Relaxed surfaces of PbAsCuS3 (Pmn21)

Miller indices refer to the conventional cell with roughly a = 7.6 Å, b = 8.1 Å, c = 8.7 Å. A slab's termination, or an adsorbate's site, needn't be the most stable one. Unless it was free, the lattice is the bulk crystal's, which may come from another functional.

A (110) slab (8 As, 8 Cu, 8 Pb and 24 S atoms), relaxed in r2SCAN+rVV10 with the first 18 atoms held:
48
Lattice="8.7765 0 0 0 11.0734 0 0 0 25.1474" pbc="T T F"
Pb 4.307 8.291 10.745
Pb 6.011 2.608 10.884
Cu 8.072 10.687 10.999
As 1.343 2.293 11.181
Cu 3.684 4.85 11.281
As 0.591 7.434 11.553
S 1.148 9.631 11.877
S 8.669 3.772 12.139
S 2.524 6.526 12.41
S 6.912 0.642 12.737
S 4.281 3.396 13.008
S 5.536 8.61 13.27
As 4.979 10.807 13.594
Cu 8.072 2.318 13.866
As 5.731 4.875 13.967
Cu 3.684 7.555 14.149
Pb 1.623 4.56 14.264
Pb 8.695 9.95 14.402
S 7.048 6.3 7.123
S 5.641 3.34 7.807
S 3.961 8.836 7.812
As 5.094 5.523 7.983
As 5.34 10.506 8.251
Cu 7.716 7.746 8.67
Pb 1.618 10.122 8.944
Cu 3.94 2.519 8.959
Pb 8.231 4.681 9.03
S 1.052 7.224 9.363
S 8.688 1.42 9.672
S 6.738 9.385 9.726
S 3.994 0.459 9.839
S 2.333 3.794 9.768
S 5.564 5.792 10.292
S 1.176 1.376 14.856
S 8.382 6.709 15.308
S 6.721 3.374 15.379
S 2.349 8.857 15.421
S 4.299 5.748 15.476
S 5.441 11.018 15.784
Pb 3.843 2.487 16.118
Cu 8.328 4.649 16.188
Pb 6.006 8.119 16.203
Cu 3.327 10.496 16.477
As 0.952 7.735 16.897
As 0.706 1.645 17.165
S 1.253 3.828 17.341
S 8.35 9.406 17.335
S 2.66 0.868 18.025

A (111) slab (12 As, 12 Cu, 12 Pb and 36 S atoms), relaxed in r2SCAN+rVV10 with the first 26 atoms held:
72
Lattice="11.0734 0 0 5.2118 10.3719 0 0 0 28.1815" pbc="T T F"
Pb 6.335 4.175 11.618
Pb 8.465 0.833 11.887
S 9.651 3.74 12.258
Pb 11.725 5.69 12.409
S 3.834 4.966 12.668
S 12.889 8.608 12.762
Cu 11.46 2.515 13.082
Cu 8.731 7.495 13.41
As 5.478 8.887 13.63
S 7.323 5.774 13.726
S 7.675 9.531 13.653
S 10.431 0.607 13.935
As 3.639 3.315 14.242
As 8.78 4.151 14.327
As 11.41 9.324 14.347
S 7.302 2.412 14.366
S 12.516 3.614 14.813
S 10.54 7.281 14.87
Cu 8.756 0.987 15.509
Pb 13.856 6.891 15.539
Cu 6.223 6.078 15.66
S 5.284 8.18 15.799
S 4.548 4.494 15.997
S 12.868 9.483 16.071
Pb 1.123 1.229 16.295
Pb 8.465 8.259 16.564
S 3.728 6.743 7.433
Pb 2.591 3.984 7.482
Pb 6.005 8.869 7.744
S 1.883 1.261 8.083
S 8.624 8.267 8.189
Cu 5.307 6.105 8.808
S 12.299 8.747 8.769
As 5.607 1.519 9.003
S 7.732 2.142 9.046
Cu 8.506 0.034 9.126
S 4.691 3.711 9.154
As 13.752 7.216 9.438
As 8.724 6.492 9.532
As 11.413 1.875 9.586
S 12.417 5.299 9.554
S 15.8 10.104 9.959
S 6.608 6.7 10.429
Cu 2.909 3.993 10.746
Pb 8.093 9.918 10.843
Cu 11.526 9.067 10.886
S 5.342 0.826 11.18
S 1.757 2.121 11.341
S 9.799 7.494 11.323
S 4.446 0.714 16.93
Pb 6.433 2.734 17.155
S 9.7 2.036 17.347
S 7.654 5.662 17.474
Cu 11.459 9.883 17.751
Cu 3.606 4.407 18.16
As 11.349 5.845 18.27
S 13.587 6.459 18.301
S 2.183 2.7 18.458
S 10.522 7.997 18.779
As 3.538 0.957 19.034
S 7.213 9.698 18.997
As 9.633 0.464 19.071
As 6.129 6.204 19.206
S 7.35 0.499 19.496
S 5.355 4.138 19.594
Cu 8.49 8.003 19.701
Cu 11.685 2.949 19.938
Pb 8.614 3.942 19.861
Pb 12.719 8.256 20.318
S 11.171 5.104 20.36
S 10.176 1.642 20.876
S 7.598 6.36 20.908

A (101) slab (8 As, 8 Cu, 8 Pb and 24 S atoms), relaxed in r2SCAN+rVV10 with the first 18 atoms held:
48
Lattice="8.0565 0 0 0 11.6077 0 0 0 25.1703" pbc="T T F"
Pb 0.651 1.603 10.595
Pb 7.406 7.406 10.595
As 4.012 2.679 11.527
As 4.045 8.483 11.527
Cu 2.22 5.645 11.677
Cu 5.836 11.449 11.677
S 3.594 0.462 11.872
S 4.463 6.266 11.872
S 2.008 3.475 12.216
S 6.048 9.279 12.216
S 7.208 1.186 12.954
S 0.849 6.99 12.954
As 7.53 5.428 13.907
As 0.527 11.232 13.907
Cu 2.22 3.253 14.441
Cu 5.836 9.057 14.441
Pb 4.478 0.405 14.582
Pb 3.579 6.209 14.582
S 1.06 0.632 7.578
S 6.996 6.436 7.578
As 0.248 4.767 8.136
As 7.808 10.571 8.136
Pb 4.725 5.47 9.007
Pb 3.332 11.274 9.007
Cu 5.912 2.308 9.284
S 3.627 2.645 9.281
Cu 2.145 8.112 9.284
S 4.43 8.449 9.281
S 6.232 0.132 9.361
S 1.824 5.936 9.361
S 7.157 3.976 10.008
S 0.899 9.78 10.008
S 4.464 3.436 15.068
S 3.593 9.24 15.068
S 1.706 1.088 15.246
S 6.351 6.892 15.246
S 0.828 4.664 15.562
S 7.228 10.468 15.562
Pb 7.116 2.504 16.096
Pb 0.941 8.308 16.096
Cu 2.649 0.127 17.014
Cu 5.407 5.93 17.014
As 4.081 3.192 17.397
As 3.976 8.996 17.397
S 4.622 1.018 17.587
S 3.434 6.822 17.587
S 6.037 4.076 18.086
S 2.02 9.88 18.086

A (110) slab (12 As, 12 Cu, 12 Pb and 36 S atoms), relaxed in r2SCAN+rVV10 with the first 30 atoms held:
72
Lattice="8.7765 0 0 0 11.0734 0 0 0 30.6746" pbc="T T F"
S 1.148 9.631 11.877
S 8.669 3.772 12.139
S 2.524 6.526 12.41
S 6.912 0.642 12.737
S 4.281 3.396 13.008
S 5.536 8.61 13.27
As 4.979 10.807 13.594
Cu 8.072 2.318 13.866
As 5.731 4.875 13.967
Cu 3.684 7.555 14.149
Pb 1.623 4.56 14.264
Pb 8.695 9.95 14.402
S 1.148 1.378 14.869
S 8.669 6.635 15.175
S 6.784 3.417 15.341
S 2.396 8.962 15.333
S 4.281 5.745 15.499
S 5.536 11.002 15.806
Pb 4.307 2.43 16.273
Pb 6.011 7.82 16.411
Cu 8.072 4.825 16.526
As 1.343 7.505 16.708
Cu 3.684 10.062 16.808
As 0.591 1.573 17.08
S 1.148 3.769 17.405
S 8.669 8.983 17.666
S 2.524 0.664 17.937
S 6.912 5.854 18.264
S 4.281 8.608 18.535
S 5.536 2.749 18.797
S 7.045 6.29 7.103
S 3.947 8.857 7.745
S 5.643 3.316 7.792
As 5.102 5.49 7.965
As 5.299 10.541 8.219
Cu 7.678 7.737 8.661
Pb 1.621 10.084 8.905
Cu 3.947 2.508 8.962
Pb 8.219 4.684 9.021
S 0.974 7.221 9.454
S 8.711 1.436 9.631
S 2.34 3.857 9.675
S 6.74 9.43 9.667
S 3.956 0.448 9.84
S 5.59 5.748 10.283
Pb 4.38 8.226 10.685
Pb 6.043 2.559 10.923
Cu 8.065 10.728 10.962
As 1.385 2.362 11.085
Cu 3.673 4.828 11.236
As 0.556 7.419 11.669
As 4.944 4.961 19.006
Cu 8.061 7.552 19.439
As 5.773 10.017 19.59
Cu 3.676 1.652 19.713
Pb 1.655 9.821 19.752
Pb 8.769 4.153 19.989
S 1.202 6.632 20.392
S 8.345 0.859 20.835
S 2.352 2.95 21.007
S 6.728 8.523 20.999
S 4.323 10.944 21.044
S 5.362 5.159 21.221
Pb 3.83 7.696 21.654
Cu 8.335 9.872 21.712
Pb 6.01 2.296 21.77
Cu 3.29 4.643 22.013
As 0.911 1.839 22.456
As 0.714 6.89 22.709
S 8.335 3.523 22.929
S 1.255 9.064 22.883
S 2.657 6.09 23.572
